Relaxed surfaces of FePt2 (I4/mmm)

Miller indices refer to the conventional cell with roughly a = 2.7 Å, c = 11.4 Å. A slab's termination, or an adsorbate's site, needn't be the most stable one. Unless it was free, the lattice is the bulk crystal's, which may come from another functional.

A (001) slab (2 Fe and 4 Pt atoms, net moment 7.7 μB), relaxed in RPBE:
6
Lattice="2.7761 0 0 0 2.7761 0 0 0 23.6764" pbc="T T F"
Pt 0 0 7.156
Fe 1.388 1.388 8.925
Pt 0 0 10.769
Pt 1.388 1.388 12.907
Fe 0 0 14.751
Pt 1.388 1.388 16.521

A (001) slab with O added as an adsorbate (10 Fe, 1 O and 20 Pt atoms, net moment 37.8 μB), relaxed in RPBE with the first 15 atoms held:
31
Lattice="2.7761 5.5522 0 -5.5522 2.7761 0 0 0 23.6764" pbc="T T F"
Pt 0 0 5.906
Pt -2.776 2.776 5.906
Pt 0 2.776 5.906
Pt -2.776 5.552 5.906
Pt 0 5.552 5.906
Fe -1.388 1.388 7.675
Fe -4.164 4.164 7.675
Fe -1.388 4.164 7.675
Fe 1.388 4.164 7.675
Fe -1.388 6.94 7.675
Pt 0 0 9.519
Pt -2.776 2.776 9.519
Pt 0 2.776 9.519
Pt -2.776 5.552 9.519
Pt 0 5.552 9.519
Pt -1.387 1.388 11.654
Pt -4.163 4.165 11.661
Pt -1.387 4.168 11.661
Pt 1.388 4.161 11.662
Pt -1.387 6.94 11.661
Fe -2.757 2.798 13.496
Fe -0.006 2.782 13.501
Fe 0.008 5.546 13.501
Fe 2.759 5.531 13.496
Fe -2.775 5.553 13.503
Pt -4.164 4.146 15.246
Pt -1.385 6.959 15.246
Pt -1.387 1.388 15.253
Pt 1.461 4.148 15.38
Pt -1.459 4.181 15.381
O 0.001 4.148 16.71
